Relaxed point defects in MgCa2O3 (P-3m1)

Each is one defect in a periodic cell, named by the atoms that it adds and removes. Nearby atoms may have rearranged, and its site needn't be the most stable one. Unless it was free, the lattice is the bulk crystal's, which may come from another functional.

One O vacancy (Ca18Mg9O26, charge +2), loosely relaxed in r2SCAN:
53
Lattice="-9.771 0 0 -4.8855 -8.4619 0 -4.8855 2.8206 7.9991" pbc="T T T"
Mg -4.887 -8.443 0.015
Mg -13.045 -5.655 0.014
Mg -6.498 -5.654 0.015
Mg -11.615 -8.342 0.101
Mg -7.928 -8.338 0.105
Mg -4.886 -3.076 0.101
O -9.77 -7.58 1.069
O -11.411 -4.714 1.144
O -8.128 -4.713 1.146
O -9.77 -1.868 1.144
O -6.465 -1.857 1.069
O -3.303 -1.858 1.069
O -13.057 -7.509 1.204
O -6.482 -7.507 1.204
O -4.884 -4.74 1.205
Ca -4.884 -0.943 2.538
Ca -14.656 -6.585 2.621
Ca -11.392 -6.564 2.584
Ca -8.151 -6.564 2.582
Ca -13.003 -3.769 2.582
Ca -9.77 -3.763 2.557
Ca -6.537 -3.766 2.58
Ca -11.385 -0.961 2.581
Ca -8.156 -0.961 2.583
O -16.268 -5.653 4.045
O -13.043 -5.655 4.046
O -9.769 -5.653 3.98
O -11.407 -2.818 3.981
O -8.133 -2.82 3.982
O -4.884 -2.819 3.984
O -9.77 0.014 4.047
O -6.509 -0.006 3.985
O -3.26 -0.007 3.987
Ca -14.655 -4.602 5.332
Ca -11.485 0.888 5.332
Ca -8.051 0.885 5.334
Ca -11.382 -4.695 5.4
Ca -8.156 -4.696 5.402
Ca -13.019 -1.892 5.418
Ca -9.769 -1.904 5.401
Ca -6.522 -1.888 5.417
Ca -4.886 0.949 5.417
O -16.281 -3.807 6.831
O -13.029 -3.809 6.832
O -14.656 -0.941 6.815
O -11.361 -0.919 6.83
O -8.179 -0.919 6.83
O -12.985 1.896 6.831
O -6.552 1.898 6.832
O -9.77 -3.765 6.855
Mg -14.66 -2.832 7.983
Mg -13.019 -0.001 7.984
Mg -6.518 0.003 7.983

One O vacancy (Ca18Mg9O26, charge +1, atomic moments summing to 0.3 μB), loosely relaxed in r2SCAN:
53
Lattice="-9.771 0 0 -4.8855 -8.4619 0 -4.8855 2.8206 7.9991" pbc="T T T"
Mg -4.885 -8.459 0.001
Mg -6.509 -5.647 0
Mg -3.261 -5.648 0.002
Mg -11.543 -8.382 0.056
Mg -7.998 -8.381 0.058
Mg -4.885 -2.991 0.056
O -9.769 -7.545 1.12
O -6.494 -1.874 1.12
O -3.277 -1.872 1.117
O -13.037 -7.52 1.177
O -6.502 -7.519 1.177
O -11.405 -4.708 1.154
O -8.135 -4.708 1.155
O -4.884 -4.717 1.177
O -9.771 -1.877 1.153
Ca -14.656 -6.584 2.597
Ca -11.393 -6.572 2.585
Ca -8.15 -6.571 2.584
Ca -13.012 -3.765 2.584
Ca -9.77 -3.764 2.569
Ca -6.529 -3.764 2.583
Ca -11.391 -0.956 2.583
Ca -8.149 -0.956 2.584
Ca -4.885 -0.942 2.554
O -16.28 -5.647 4.011
O -13.031 -5.646 4.01
O -9.77 -5.648 3.99
O -11.403 -2.821 3.989
O -8.137 -2.822 3.99
O -4.884 -2.825 3.99
O -9.771 0 4.01
O -6.515 -0.003 3.991
O -3.254 -0.004 3.992
Ca -14.655 -4.654 5.368
Ca -11.391 -4.7 5.405
Ca -8.149 -4.701 5.404
Ca -13.027 -1.885 5.411
Ca -9.77 -1.894 5.405
Ca -6.513 -1.884 5.413
Ca -11.441 0.914 5.368
Ca -8.099 0.913 5.372
Ca -4.884 0.939 5.413
O -16.287 -3.78 6.832
O -13.023 -3.781 6.834
O -9.769 -3.765 6.844
O -14.655 -0.943 6.824
O -11.382 -0.939 6.833
O -8.156 -0.939 6.831
O -13.013 1.887 6.832
O -6.526 1.887 6.832
Mg -14.656 -2.828 7.99
Mg -13.023 -0.002 7.991
Mg -6.516 -0.001 7.99

One Ca vacancy (Ca17Mg9O27, charge -2), loosely relaxed in r2SCAN:
53
Lattice="-9.771 0 0 -4.8855 -8.4619 0 -4.8855 2.8206 7.9991" pbc="T T T"
Mg -6.516 0 0
Mg -14.656 -8.386 0.08
Mg -13.091 -5.68 0.077
Mg -6.446 -5.68 0.076
O -12.94 -7.572 1.069
O -6.601 -7.573 1.068
O -4.884 -4.603 1.066
O -9.768 -7.512 1.175
O -11.405 -4.709 1.168
O -8.132 -4.709 1.166
O -9.769 -1.873 1.168
O -6.521 -1.889 1.175
O -3.246 -1.887 1.177
Ca -11.485 -6.583 2.587
Ca -8.056 -6.579 2.589
Ca -13.068 -3.839 2.586
Ca -9.769 -3.763 2.587
Ca -6.472 -3.839 2.586
Ca -11.353 -0.869 2.586
Ca -8.184 -0.867 2.586
Ca -4.886 -0.941 2.565
O -9.772 -5.643 3.991
O -11.397 -2.823 3.991
O -8.139 -2.821 3.991
O -4.884 -2.816 3.987
O -6.506 -0.006 3.99
O -3.261 -0.006 3.988
O -12.928 -5.586 4.093
O -6.609 -5.586 4.094
O -9.77 -0.119 4.097
Ca -14.653 -4.736 5.347
Ca -11.37 0.956 5.347
Ca -8.17 0.957 5.346
Ca -11.387 -4.696 5.439
Ca -8.153 -4.696 5.437
Ca -13.015 -1.891 5.411
Ca -9.767 -1.901 5.44
Ca -6.522 -1.89 5.412
Ca -4.883 0.953 5.411
O -16.255 -3.755 6.812
O -13.057 -3.756 6.81
O -14.654 -0.94 6.826
O -11.419 -0.921 6.81
O -8.118 -0.919 6.81
O -6.521 1.848 6.811
O -13.02 1.85 6.813
O -9.772 1.879 6.841
O -9.769 -3.764 6.879
Mg -13.023 -5.641 7.995
Mg -14.654 -2.851 7.987
Mg -13.001 0.014 7.989
Mg -9.768 -0.006 7.995
Mg -6.539 0.013 7.989

One Mg vacancy (Ca18Mg8O27, charge -1, atomic moments summing to 0.9 μB), loosely relaxed in r2SCAN:
53
Lattice="-9.771 0 0 -4.8855 -8.4619 0 -4.8855 2.8206 7.9991" pbc="T T T"
Mg -8.152 -8.46 0
Mg -9.77 -5.641 0.006
Mg -6.522 -5.634 0.003
O -9.772 -7.514 1.176
O -12.859 -7.423 1.209
O -6.687 -7.422 1.213
O -11.394 -4.705 1.175
O -8.151 -4.702 1.176
O -4.883 -4.688 1.171
O -9.771 -2.075 1.207
O -6.503 -1.888 1.172
O -3.268 -1.889 1.171
Ca -14.659 -6.611 2.462
Ca -11.377 -0.922 2.463
Ca -8.167 -0.922 2.467
Ca -11.368 -6.563 2.643
Ca -8.176 -6.562 2.641
Ca -13.022 -3.765 2.596
Ca -9.773 -3.799 2.643
Ca -6.519 -3.767 2.594
Ca -4.885 -0.932 2.593
O -9.772 -0.002 3.904
O -13.033 -5.636 3.998
O -6.511 -5.636 3.998
O -11.406 -2.819 3.999
O -8.136 -2.822 3.995
O -4.886 -2.82 3.997
O -6.509 -0.007 3.996
O -3.26 -0.007 3.997
O -9.772 -5.638 4.093
Ca -14.656 -4.708 5.401
Ca -13.023 -1.877 5.401
Ca -6.521 -1.878 5.401
Ca -9.769 -1.843 5.352
Ca -11.368 0.922 5.355
Ca -8.174 0.922 5.352
Ca -11.378 -4.718 5.529
Ca -8.163 -4.719 5.532
Ca -4.883 0.97 5.532
O -16.273 -3.753 6.825
O -13.04 -3.752 6.825
O -9.771 -3.567 6.787
O -14.658 -0.953 6.824
O -11.391 -0.94 6.819
O -8.15 -0.936 6.821
O -12.858 1.781 6.784
O -6.683 1.781 6.786
O -9.77 1.872 6.82
Mg -8.136 -2.814 7.997
Mg -13.021 -0.008 7.992
Mg -9.773 0 7.991
Mg -6.522 -0.007 7.997
Mg -11.391 2.818 7.996

One interstitial O atom (Ca18Mg9O28, charge -2), relaxed in r2SCAN:
55
Lattice="-9.771 0 0 -4.8855 -8.4619 0 -4.8855 2.8206 7.9991" pbc="T T T"
Mg -11.352 -8.395 0.02
Mg -8.19 -8.396 0.02
Mg -12.945 -5.634 0.02
Mg -6.6 -5.635 0.02
Mg -11.365 -2.899 0.021
Mg -8.182 -2.901 0.021
Mg -4.886 -2.823 0.034
O -12.65 -7.302 1.059
O -6.892 -7.305 1.062
O -9.774 -2.326 1.065
O -9.771 -7.519 1.167
O -11.396 -4.707 1.166
O -8.148 -4.708 1.167
O -4.886 -4.669 1.16
O -6.484 -1.9 1.16
O -3.287 -1.9 1.16
O -9.768 -0.006 1.775
Ca -14.658 -6.588 2.551
Ca -11.368 -6.566 2.615
Ca -8.176 -6.566 2.616
Ca -13.017 -3.77 2.565
Ca -9.772 -3.804 2.618
Ca -6.527 -3.771 2.566
Ca -11.398 -0.942 2.552
Ca -8.143 -0.945 2.553
Ca -4.885 -0.93 2.567
O -4.886 -2.824 3.948
O -13.009 -5.635 4.015
O -6.536 -5.634 4.016
O -11.399 -2.846 4.016
O -8.145 -2.846 4.016
O -6.496 0.01 4.016
O -3.277 0.009 4.017
O -9.772 -5.645 4.086
O -9.774 -0.002 4.338
Ca -14.656 -4.709 5.373
Ca -11.412 -4.697 5.447
Ca -8.13 -4.696 5.446
Ca -13.025 -1.882 5.373
Ca -6.517 -1.881 5.373
Ca -4.886 0.924 5.448
Ca -9.772 -1.893 5.464
Ca -11.409 0.942 5.467
Ca -8.135 0.943 5.464
O -16.225 -3.729 6.738
O -13.089 -3.729 6.739
O -14.657 -1.01 6.739
O -9.773 -3.783 6.852
O -11.441 -0.966 6.865
O -8.104 -0.965 6.864
O -13.048 1.89 6.854
O -9.772 1.923 6.865
O -6.498 1.89 6.853
Mg -9.77 -5.635 7.931
Mg -14.658 -2.824 7.969

One interstitial O atom (Ca18Mg9O28, charge -1, atomic moments summing to 0.9 μB), loosely relaxed in r2SCAN:
55
Lattice="-9.771 0 0 -4.8855 -8.4619 0 -4.8855 2.8206 7.9991" pbc="T T T"
Mg -11.401 -8.372 0.04
Mg -8.18 -8.381 0.024
Mg -12.968 -5.601 0.032
Mg -6.593 -5.616 0.025
Mg -11.434 -2.879 0.016
Mg -8.173 -2.861 0.03
Mg -4.905 -2.8 0.03
O -12.757 -7.255 1.139
O -6.767 -7.333 1.116
O -9.846 -2.329 1.116
O -9.772 -7.509 1.179
O -11.386 -4.692 1.169
O -8.156 -4.694 1.177
O -4.89 -4.696 1.161
O -6.508 -1.887 1.183
O -3.277 -1.888 1.166
O -9.652 -0.342 1.528
Ca -14.645 -6.72 2.489
Ca -11.361 -6.555 2.633
Ca -8.162 -6.566 2.621
Ca -13.035 -3.783 2.569
Ca -6.499 -3.797 2.574
Ca -11.403 -0.943 2.571
Ca -4.867 -0.933 2.576
Ca -9.768 -3.824 2.669
Ca -8.049 -0.971 2.67
O -16.281 -5.649 3.999
O -13.033 -5.645 4
O -11.408 -2.828 4.012
O -8.13 -2.841 4.032
O -4.887 -2.818 3.973
O -6.481 0.016 4.041
O -3.265 0.008 4.015
O -9.766 -5.642 4.089
O -9.77 0.009 4.194
Ca -14.658 -4.713 5.385
Ca -11.44 -4.682 5.411
Ca -8.111 -4.688 5.429
Ca -13.028 -1.874 5.398
Ca -6.499 -1.883 5.417
Ca -4.881 0.924 5.446
Ca -9.778 -1.874 5.455
Ca -11.403 0.953 5.451
Ca -8.146 0.958 5.454
O -9.786 -3.757 6.811
O -16.244 -3.738 6.782
O -13.073 -3.733 6.782
O -14.654 -0.981 6.782
O -13.059 1.912 6.848
O -6.512 1.913 6.834
O -11.428 -0.937 6.863
O -8.123 -0.944 6.858
O -9.779 1.911 6.866
Mg -9.823 -5.551 7.762
Mg -14.664 -2.804 7.997

One interstitial Ca atom (Ca19Mg9O27, charge +2), relaxed in r2SCAN:
55
Lattice="-9.771 0 0 -4.8855 -8.4619 0 -4.8855 2.8206 7.9991" pbc="T T T"
Mg -6.518 -5.633 0.018
Mg -11.401 -2.786 0.038
Mg -8.142 -2.837 0.019
Mg -4.89 -2.831 0.019
Mg -9.807 -0.023 0.044
Mg -3.225 -0.019 0.042
Ca -11.413 -6.61 0.522
O -13.135 -7.593 1.209
O -9.676 -7.577 1.205
O -6.517 -7.514 1.156
O -8.078 -4.665 1.191
O -4.951 -4.666 1.192
O -11.399 -4.615 1.196
O -6.515 -1.967 1.196
O -9.768 -1.894 1.156
O -3.267 -1.892 1.156
Ca -11.402 -0.943 2.546
Ca -14.676 -6.585 2.604
Ca -8.126 -6.584 2.604
Ca -13.037 -3.749 2.604
Ca -9.766 -3.75 2.604
Ca -8.155 -0.962 2.606
Ca -4.877 -0.959 2.604
Ca -6.515 -3.765 2.656
Ca -11.398 -6.579 3.012
O -16.287 -5.669 4.002
O -14.635 -2.811 4
O -11.401 -2.831 3.979
O -8.166 -2.814 4
O -9.767 0 3.98
O -3.265 0 3.98
O -13.037 -5.637 4.06
O -9.763 -5.636 4.06
O -6.516 -0.009 4.055
Ca -12.993 -1.863 5.33
Ca -9.808 -1.863 5.326
Ca -11.4 0.893 5.324
Ca -14.643 -4.712 5.398
Ca -8.157 -4.712 5.4
Ca -6.514 -1.859 5.394
Ca -11.4 -4.665 5.487
Ca -8.175 0.922 5.482
Ca -4.855 0.92 5.484
O -16.285 -3.75 6.519
O -12.995 -3.72 6.841
O -9.807 -3.719 6.841
O -14.604 -0.929 6.841
O -11.399 -0.942 6.832
O -8.197 -0.925 6.839
O -13.013 1.824 6.839
O -9.79 1.825 6.84
O -6.515 1.88 6.855
Mg -14.178 -2.542 7.872
Mg -8.633 -2.531 7.863
Mg -11.402 2.224 7.863

One interstitial Mg atom (Ca18Mg10O27, charge +2), loosely relaxed in r2SCAN:
55
Lattice="-9.771 0 0 -4.8855 -8.4619 0 -4.8855 2.8206 7.9991" pbc="T T T"
Mg -6.514 -5.626 0.012
Mg -8.131 -2.839 0.013
Mg -4.902 -2.836 0.01
Mg -1.631 -2.789 0.01
Mg -3.234 -0.016 0.013
Mg -0.023 -0.015 0.017
Mg -11.407 -6.597 0.537
O -12.965 -7.497 1.169
O -9.841 -7.49 1.172
O -6.518 -7.515 1.163
O -11.407 -4.794 1.176
O -8.092 -4.676 1.179
O -4.94 -4.672 1.184
O -6.515 -1.952 1.186
O -9.767 -1.891 1.161
O -3.266 -1.89 1.16
Ca -14.662 -6.581 2.599
Ca -8.139 -6.577 2.604
Ca -13.038 -3.762 2.604
Ca -9.763 -3.764 2.602
Ca -6.52 -3.77 2.645
Ca -8.145 -0.952 2.602
Ca -4.888 -0.951 2.602
Ca -11.402 -0.943 2.552
Ca -11.401 -6.584 2.991
O -16.283 -5.661 4.01
O -14.649 -2.818 4.007
O -11.4 -2.838 3.969
O -8.155 -2.816 4.01
O -9.762 0.004 3.971
O -3.271 0.002 3.969
O -13.054 -5.63 4.066
O -9.75 -5.63 4.066
O -6.516 -0.032 4.063
Ca -13 -1.869 5.332
Ca -9.805 -1.867 5.332
Ca -11.404 0.899 5.332
Ca -14.651 -4.706 5.425
Ca -8.145 -4.709 5.423
Ca -6.512 -1.876 5.424
Ca -11.4 -4.671 5.477
Ca -8.171 0.922 5.47
Ca -4.858 0.922 5.473
O -16.283 -3.756 6.7
O -11.403 -0.945 6.82
O -8.192 -0.934 6.849
O -9.793 1.831 6.848
O -13.001 -3.725 6.852
O -9.795 -3.725 6.851
O -14.61 -0.935 6.852
O -13.011 1.833 6.851
O -6.516 1.877 6.852
Mg -14.256 -2.589 7.899
Mg -8.552 -2.579 7.901
Mg -11.401 2.327 7.902

O in place of one Ca atom (Ca17Mg9O28, charge +2), loosely relaxed in r2SCAN:
54
Lattice="-9.771 0 0 -4.8855 -8.4619 0 -4.8855 2.8206 7.9991" pbc="T T T"
Mg -9.771 -5.669 0.023
Mg -8.118 -2.808 0.02
Mg -1.65 -2.809 0.022
O -9.77 -7.562 1.148
O -6.48 -1.863 1.148
O -3.288 -1.863 1.146
O -11.431 -4.724 1.171
O -8.108 -4.721 1.172
O -9.768 -1.843 1.17
O -13.469 -7.27 1.323
O -6.073 -7.27 1.318
O -4.883 -5.208 1.316
O -14.652 -6.587 1.898
Ca -11.418 -6.547 2.646
Ca -8.123 -6.547 2.645
Ca -13.005 -3.796 2.644
Ca -9.771 -3.761 2.579
Ca -6.534 -3.796 2.645
Ca -11.359 -0.944 2.646
Ca -8.181 -0.943 2.646
Ca -4.885 -0.943 2.607
O -9.769 -5.656 4.003
O -14.654 -2.827 3.994
O -11.407 -2.816 4.004
O -8.131 -2.816 4.003
O -6.516 0.002 3.994
O -3.253 0.001 3.993
O -12.921 -5.581 4.067
O -6.616 -5.583 4.066
O -9.77 -0.124 4.067
Ca -14.655 -4.735 5.297
Ca -11.37 0.954 5.295
Ca -8.17 0.955 5.296
Ca -11.373 -4.689 5.439
Ca -8.161 -4.69 5.437
Ca -13.035 -1.876 5.417
Ca -9.769 -1.907 5.439
Ca -6.504 -1.878 5.417
Ca -4.883 0.927 5.419
O -14.657 -0.943 6.839
O -9.77 1.879 6.764
O -16.302 -3.802 6.914
O -13.003 -3.802 6.917
O -9.764 -3.765 6.881
O -11.351 -0.94 6.915
O -8.187 -0.939 6.913
O -13 1.915 6.912
O -6.537 1.917 6.914
Mg -11.502 -2.76 7.908
Mg -8.038 -2.762 7.903
Mg -9.769 0.182 7.866
Mg -11.237 2.726 7.866
Mg -8.301 2.727 7.865
Mg -4.883 2.699 7.902

O in place of one Ca atom (Ca17Mg9O28, charge -2), loosely relaxed in r2SCAN:
54
Lattice="-9.771 0 0 -4.8855 -8.4619 0 -4.8855 2.8206 7.9991" pbc="T T T"
Mg -14.658 -8.408 0.099
Mg -13.073 -5.655 0.1
Mg -6.419 -5.688 0.106
O -6.606 -7.605 1.022
O -4.852 -4.567 1.019
O -12.927 -7.57 1.07
O -9.745 -7.517 1.17
O -11.39 -4.708 1.167
O -8.101 -4.719 1.169
O -9.75 -1.875 1.167
O -6.496 -1.891 1.174
O -3.232 -1.888 1.169
Ca -11.451 -6.587 2.589
Ca -8.033 -6.597 2.559
Ca -13.054 -3.849 2.589
Ca -9.749 -3.765 2.602
Ca -6.442 -3.837 2.558
Ca -11.33 -0.865 2.586
Ca -8.159 -0.879 2.59
Ca -4.858 -0.943 2.562
O -15.537 -6.038 3.439
O -9.757 -5.636 4.005
O -11.388 -2.818 3.993
O -8.13 -2.823 4.007
O -4.876 -2.829 3.98
O -13.004 0.007 3.983
O -6.474 -0.015 3.98
O -12.841 -5.582 4.097
O -9.726 -0.175 4.098
O -6.849 -5.448 4.242
Ca -14.63 -4.751 5.318
Ca -11.337 0.956 5.321
Ca -8.147 0.953 5.319
Ca -13.004 -1.889 5.409
Ca -6.506 -1.892 5.405
Ca -4.864 0.955 5.404
Ca -11.377 -4.69 5.455
Ca -9.762 -1.892 5.455
Ca -8.255 -4.63 5.572
O -16.244 -3.753 6.814
O -13.077 -3.762 6.786
O -14.634 -0.943 6.827
O -11.418 -0.882 6.783
O -8.09 -0.913 6.798
O -6.504 1.836 6.799
O -13.011 1.856 6.818
O -9.761 1.883 6.813
O -9.795 -3.738 6.923
Mg -16.277 -5.634 7.988
Mg -14.646 -2.859 7.975
Mg -12.984 0.025 7.977
Mg -9.742 0.011 7.977
Mg -6.523 0.013 7.979
Mg -8.128 2.803 7.977

O in place of one Ca atom (Ca17Mg9O28, charge -4), loosely relaxed in r2SCAN:
54
Lattice="-9.771 0 0 -4.8855 -8.4619 0 -4.8855 2.8206 7.9991" pbc="T T T"
Mg -13.1 -5.712 0.107
Mg -6.387 -5.713 0.145
Mg -9.768 0.004 0.096
O -4.858 -4.465 0.617
O -12.919 -7.625 1.067
O -6.614 -7.63 1.062
O -6.51 -1.877 1.148
O -3.255 -1.876 1.143
O -9.765 -7.533 1.156
O -11.402 -4.739 1.155
O -8.13 -4.737 1.157
O -9.772 -1.92 1.201
Ca -13.159 -3.97 2.545
Ca -11.488 -6.595 2.602
Ca -8.024 -6.59 2.608
Ca -6.409 -3.938 2.56
Ca -9.776 -3.796 2.616
Ca -4.878 -0.962 2.553
Ca -11.363 -0.919 2.603
Ca -8.183 -0.911 2.601
O -14.694 -5.417 2.894
O -9.77 -5.655 3.98
O -11.367 -2.827 4.035
O -8.166 -2.828 4.029
O -4.882 -2.757 3.987
O -6.49 -0.046 3.958
O -3.277 -0.047 3.964
O -9.77 -0.16 4.116
O -12.636 -5.672 4.249
O -6.921 -5.685 4.288
Ca -14.665 -4.903 5.049
Ca -11.407 0.929 5.349
Ca -8.131 0.941 5.335
Ca -13.039 -1.946 5.396
Ca -6.491 -1.938 5.392
Ca -4.882 0.943 5.389
Ca -11.341 -4.671 5.509
Ca -8.215 -4.667 5.516
Ca -9.765 -1.859 5.553
O -11.54 -0.88 6.725
O -7.988 -0.869 6.709
O -16.269 -3.771 6.822
O -13.068 -3.789 6.809
O -14.65 -0.961 6.828
O -9.771 1.861 6.801
O -9.776 -3.801 6.942
O -13.081 1.825 6.865
O -6.462 1.829 6.854
Mg -16.285 -5.637 7.962
Mg -13.029 -5.629 7.959
Mg -14.65 -2.914 7.96
Mg -13.006 -0.025 7.97
Mg -6.535 -0.02 7.966
Mg -9.764 0.143 7.957

O in place of one Ca atom (Ca17Mg9O28, charge +1, atomic moments summing to 0.9 μB), loosely relaxed in r2SCAN:
54
Lattice="-9.771 0 0 -4.8855 -8.4619 0 -4.8855 2.8206 7.9991" pbc="T T T"
Mg -9.767 -5.686 0.021
Mg -8.128 -2.818 0.003
Mg -1.641 -2.817 0.005
O -4.886 -4.532 1.041
O -9.773 -7.553 1.166
O -11.432 -4.718 1.171
O -8.106 -4.715 1.174
O -9.767 -1.864 1.166
O -6.534 -1.806 1.151
O -3.233 -1.808 1.152
O -13.488 -7.384 1.312
O -6.044 -7.388 1.319
O -14.648 -6.993 2.064
Ca -8.099 -6.551 2.628
Ca -11.441 -6.546 2.635
Ca -13.069 -3.828 2.599
Ca -9.773 -3.775 2.581
Ca -6.468 -3.826 2.602
Ca -11.381 -0.978 2.631
Ca -8.159 -0.976 2.634
Ca -4.884 -0.953 2.598
O -9.767 -5.659 3.997
O -14.653 -2.823 4.022
O -11.396 -2.818 4.006
O -8.143 -2.819 4.003
O -6.521 -0.001 3.98
O -3.246 -0.003 3.981
O -12.922 -5.592 4.091
O -6.621 -5.594 4.086
O -9.77 -0.11 4.066
Ca -14.661 -4.748 5.315
Ca -11.396 0.96 5.341
Ca -8.142 0.956 5.341
Ca -11.382 -4.679 5.449
Ca -13.03 -1.898 5.434
Ca -9.767 -1.897 5.433
Ca -6.508 -1.9 5.431
Ca -4.883 0.92 5.394
Ca -8.152 -4.677 5.452
O -14.656 -0.939 6.837
O -11.42 -0.901 6.809
O -8.117 -0.904 6.809
O -9.768 1.846 6.793
O -16.313 -3.811 6.934
O -12.995 -3.815 6.932
O -9.772 -3.713 6.877
O -13.029 1.91 6.885
O -6.514 1.908 6.886
Mg -14.657 2.672 7.906
Mg -11.243 2.714 7.882
Mg -8.298 2.715 7.886
Mg -11.341 -2.65 7.988
Mg -8.201 -2.649 7.99
Mg -9.771 0.031 7.969

O in place of one Ca atom (Ca17Mg9O28, charge -1, atomic moments summing to 0.9 μB), loosely relaxed in r2SCAN:
54
Lattice="-9.771 0 0 -4.8855 -8.4619 0 -4.8855 2.8206 7.9991" pbc="T T T"
Mg -14.652 -8.399 0.103
Mg -13.077 -5.659 0.103
Mg -6.43 -5.675 0.088
O -6.602 -7.582 1.048
O -4.865 -4.575 1.038
O -12.934 -7.566 1.066
O -9.761 -7.516 1.167
O -11.393 -4.71 1.161
O -8.11 -4.711 1.17
O -9.753 -1.868 1.16
O -6.507 -1.881 1.167
O -3.239 -1.879 1.17
Ca -8.099 -6.604 2.518
Ca -6.459 -3.783 2.52
Ca -11.463 -6.585 2.572
Ca -13.054 -3.826 2.575
Ca -9.759 -3.758 2.588
Ca -11.343 -0.874 2.582
Ca -8.164 -0.873 2.577
Ca -4.871 -0.942 2.567
O -15.422 -6.119 3.457
O -9.738 -5.634 4.005
O -14.655 -2.84 3.986
O -11.386 -2.824 3.998
O -8.123 -2.845 4.004
O -6.49 -0.003 3.984
O -3.232 0.023 3.983
O -12.89 -5.572 4.095
O -9.748 -0.156 4.097
O -6.73 -5.508 4.155
Ca -8.154 0.95 5.346
Ca -14.6 -4.714 5.404
Ca -13.006 -1.882 5.405
Ca -6.509 -1.883 5.406
Ca -11.346 0.912 5.392
Ca -4.872 0.949 5.409
Ca -11.375 -4.69 5.462
Ca -8.212 -4.651 5.538
Ca -9.759 -1.897 5.461
O -16.246 -3.761 6.799
O -13.051 -3.75 6.806
O -14.638 -0.942 6.827
O -11.414 -0.911 6.803
O -8.103 -0.913 6.803
O -13.001 1.861 6.799
O -9.762 1.884 6.82
O -6.513 1.852 6.806
O -9.779 -3.751 6.891
Mg -16.277 -5.64 7.996
Mg -14.654 -2.831 7.981
Mg -13.007 0.018 7.979
Mg -9.737 0.016 7.981
Mg -6.522 0.014 7.983
Mg -8.133 2.794 7.984

O in place of one Ca atom (Ca17Mg9O28, charge -3, atomic moments summing to 0.9 μB), loosely relaxed in r2SCAN:
54
Lattice="-9.771 0 0 -4.8855 -8.4619 0 -4.8855 2.8206 7.9991" pbc="T T T"
Mg -12.922 -5.757 0.044
Mg -9.708 -5.704 0.001
Mg -9.77 -0.05 0.068
Mg -6.106 -5.825 0.397
O -4.609 -4.491 0.658
O -6.616 -7.72 1.041
O -12.894 -7.602 1.081
O -9.743 -7.524 1.178
O -11.389 -4.739 1.167
O -8.172 -4.694 1.188
O -9.774 -1.911 1.194
O -6.5 -1.878 1.18
O -3.259 -1.905 1.161
O -5.411 -5.57 2.325
Ca -13.207 -3.996 2.532
Ca -11.425 -6.594 2.602
Ca -7.926 -6.559 2.602
Ca -9.818 -3.79 2.622
Ca -6.577 -3.746 2.631
Ca -11.377 -0.945 2.61
Ca -8.214 -0.855 2.603
Ca -4.847 -0.94 2.57
O -9.77 -5.661 4.004
O -11.397 -2.845 4.037
O -8.185 -2.813 4.041
O -4.882 -2.819 3.97
O -13.024 -0.029 3.985
O -6.492 -0.025 3.956
O -12.855 -5.614 4.121
O -9.79 -0.14 4.115
O -6.741 -5.612 4.284
Ca -14.682 -4.785 5.266
Ca -8.153 0.955 5.314
Ca -12.999 -1.939 5.442
Ca -6.482 -1.899 5.393
Ca -11.4 0.937 5.365
Ca -4.872 0.927 5.393
Ca -11.397 -4.692 5.488
Ca -8.222 -4.696 5.491
Ca -9.77 -1.88 5.557
O -7.993 -0.85 6.675
O -16.275 -3.757 6.824
O -13.161 -3.841 6.763
O -14.631 -0.962 6.823
O -11.457 -0.841 6.788
O -6.493 1.819 6.794
O -9.776 1.873 6.832
O -9.762 -3.837 6.944
O -13.065 1.824 6.858
Mg -13.047 -5.64 7.979
Mg -13.012 -0.04 7.988
Mg -6.556 -0.01 7.961
Mg -9.769 0.123 7.959
Mg -11.398 2.801 7.996

O in place of one Mg atom (Ca18Mg8O28, charge -2), loosely relaxed in r2SCAN:
54
Lattice="-9.771 0 0 -4.8855 -8.4619 0 -4.8855 2.8206 7.9991" pbc="T T T"
Mg -8.188 -8.397 0.047
Mg -9.757 -5.64 0.015
Mg -3.266 -5.642 0.002
Mg -8.115 -2.813 0.005
Mg -6.513 -0.01 0
Mg -11.365 -2.921 0.051
O -9.77 -7.51 1.181
O -12.853 -7.419 1.225
O -11.399 -4.702 1.184
O -8.146 -4.701 1.181
O -4.877 -4.663 1.196
O -9.772 -2.112 1.24
O -6.476 -1.889 1.194
O -3.282 -1.884 1.206
O -6.725 -7.395 1.268
Ca -14.665 -6.616 2.432
Ca -11.356 -0.907 2.428
Ca -8.184 -0.921 2.425
Ca -11.373 -6.564 2.632
Ca -13.026 -3.756 2.606
Ca -6.53 -3.766 2.612
Ca -4.886 -0.919 2.621
Ca -8.18 -6.541 2.674
Ca -9.754 -3.796 2.657
O -9.753 0.016 3.878
O -16.275 -5.624 4.009
O -13.037 -5.625 4.008
O -14.651 -2.812 4.015
O -11.409 -2.784 3.991
O -8.128 -2.814 4.006
O -13.027 -0.004 4.014
O -6.509 0 4.01
O -9.789 -5.638 4.074
Ca -9.761 -1.815 5.345
Ca -11.348 0.926 5.347
Ca -8.195 0.915 5.301
Ca -14.68 -4.706 5.41
Ca -13.017 -1.856 5.417
Ca -6.532 -1.877 5.407
Ca -11.398 -4.641 5.457
Ca -8.249 -4.757 5.631
Ca -4.85 0.993 5.559
O -13.048 -3.756 6.835
O -16.27 -3.747 6.833
O -9.727 -3.444 6.782
O -14.654 -0.966 6.837
O -11.384 -0.93 6.821
O -8.12 -0.893 6.832
O -12.746 1.748 6.792
O -9.726 1.885 6.825
O -6.769 1.65 6.856
O -10.48 -5.891 7.022
Mg -11.365 -2.839 7.995
Mg -9.753 0.015 7.995
